Relaxed structures: Fm-3m Au(100) on I4/m Ga2Te5(121)

8 cells of Au(100) on 1 of Ga2Te5(121), with [03-1] along [1-11]; the film is strained by +1.9% and +0.7% in the plane and −2.3% along its normal. The learned potential PET-MAD placed the film on the substrate, for up to three pairs of terminations. DFT then relaxed up to 6 Å on each side of the interface, with the rest of the substrate held and the rest of the film rigid, and the same atoms of each slab alone.

The interface (Au48Ga14Te35), relaxed in r2SCAN+rVV10:
97
Lattice="6.6256 0 0 1.2965 10.4716 0 0 0 46.08" pbc="T T F"
Te 4.111 6.015 6.87
Te 2.813 0.033 7.298
Te 1.374 3.421 7.434
Te 5.681 1.814 7.622
Ga 6.493 5.465 7.578
Te 7.562 7.822 7.959
Ga 4.904 8.168 8.114
Ga 2.094 0.232 9.769
Te 6.044 0.561 10.089
Te 5.899 4.985 10.527
Te 1.779 6.803 10.687
Te 4.268 8.408 10.729
Te 2.836 2.398 11.115
Ga 6.865 2.735 11.435
Ga 5.089 5.203 13.024
Te 2.478 5.513 13.325
Te 2.351 9.957 13.689
Te 3.553 1.201 13.818
Te 6.051 2.916 13.947
Te 5.924 7.36 14.31
Ga 3.313 7.67 14.612
Ga 1.536 10.138 16.201
Te 5.551 10.449 16.503
Te 4.128 4.421 16.866
Te 6.626 6.136 16.995
Te 2.498 7.851 17.124
Te 1.075 1.824 17.488
Ga 5.089 2.135 17.79
Ga 3.313 4.602 19.378
Te 0.701 4.913 19.68
Te 7.2 9.357 20.044
Te 1.776 0.6 20.173
Te 4.274 2.316 20.302
Te 4.148 6.76 20.665
Ga 1.536 7.07 20.967
Ga 6.428 9.619 22.57
Te 3.809 9.868 22.903
Te 2.336 3.825 23.142
Te 4.818 5.532 23.269
Te 7.311 7.275 23.444
Te 6.007 1.288 23.769
Ga 3.456 1.596 24.024
Ga 1.66 4.077 25.695
Te 5.67 4.348 26.133
Te 2.645 1.832 26.622
Te 2.635 6.426 26.56
Te 5.573 8.89 26.766
Te 1.471 10.349 26.96
Ga 6.719 6.5 27.205
Au 6.192 1.347 29.112
Au 4.93 3.851 29.095
Au 3.457 6.292 29.141
Au 2.309 2.603 29.25
Au 2.274 8.995 29.164
Au 4.84 10.368 29.196
Au 0.848 5.088 29.265
Au 6.077 7.73 29.314
Au 1.578 0.542 31.177
Au 4.266 1.846 31.16
Au 6.871 3.123 31.194
Au 2.892 4.467 31.238
Au 5.454 5.777 31.206
Au 1.517 7.129 31.208
Au 4.114 8.386 31.221
Au 6.859 9.741 31.194
Au 6.212 1.206 33.204
Au 2.235 2.503 33.206
Au 4.88 3.804 33.202
Au 0.862 5.127 33.187
Au 3.501 6.422 33.217
Au 6.15 7.748 33.195
Au 2.184 9.073 33.221
Au 4.855 10.368 33.194
Au 1.555 0.545 35.204
Au 4.202 1.854 35.204
Au 6.849 3.163 35.204
Au 2.87 4.472 35.204
Au 5.516 5.781 35.204
Au 1.537 7.09 35.204
Au 4.184 8.399 35.204
Au 6.831 9.707 35.204
Au 6.188 1.194 37.226
Au 2.209 2.503 37.226
Au 4.856 3.812 37.226
Au 0.877 5.121 37.226
Au 3.524 6.43 37.226
Au 6.17 7.739 37.226
Au 2.191 9.048 37.226
Au 4.838 10.357 37.226
Au 1.552 0.54 39.21
Au 4.199 1.849 39.21
Au 6.846 3.158 39.21
Au 2.867 4.467 39.21
Au 5.513 5.776 39.21
Au 1.535 7.085 39.21
Au 4.181 8.394 39.21
Au 6.828 9.703 39.21

The strained slab of Fm-3m Au(100) alone (Au48), relaxed in r2SCAN+rVV10:
48
Lattice="6.6256 0 0 1.2965 10.4716 0 0 0 23.04" pbc="T T F"
Au 6.206 1.202 6.558
Au 2.229 2.511 6.558
Au 4.872 3.817 6.558
Au 0.895 5.127 6.558
Au 3.542 6.436 6.558
Au 6.188 7.746 6.558
Au 2.21 9.056 6.558
Au 4.856 10.364 6.558
Au 1.569 0.547 8.521
Au 4.216 1.854 8.523
Au 6.863 3.164 8.521
Au 2.884 4.474 8.523
Au 5.531 5.782 8.52
Au 1.552 7.092 8.521
Au 4.198 8.4 8.521
Au 6.845 9.709 8.521
Au 6.205 1.2 10.52
Au 2.226 2.51 10.52
Au 4.873 3.819 10.519
Au 0.894 5.128 10.519
Au 3.541 6.436 10.519
Au 6.187 7.745 10.519
Au 2.208 9.054 10.519
Au 4.854 10.363 10.519
Au 1.569 0.545 12.525
Au 4.215 1.854 12.525
Au 6.862 3.163 12.525
Au 2.883 4.472 12.525
Au 5.529 5.781 12.525
Au 1.551 7.09 12.525
Au 4.197 8.399 12.525
Au 6.844 9.708 12.525
Au 6.201 1.194 14.548
Au 2.222 2.503 14.548
Au 4.869 3.812 14.548
Au 0.89 5.121 14.548
Au 3.537 6.43 14.548
Au 6.184 7.739 14.548
Au 2.205 9.048 14.548
Au 4.851 10.357 14.548
Au 1.566 0.54 16.532
Au 4.212 1.849 16.532
Au 6.859 3.158 16.532
Au 2.88 4.467 16.532
Au 5.527 5.776 16.532
Au 1.548 7.085 16.532
Au 4.194 8.394 16.532
Au 6.841 9.703 16.532
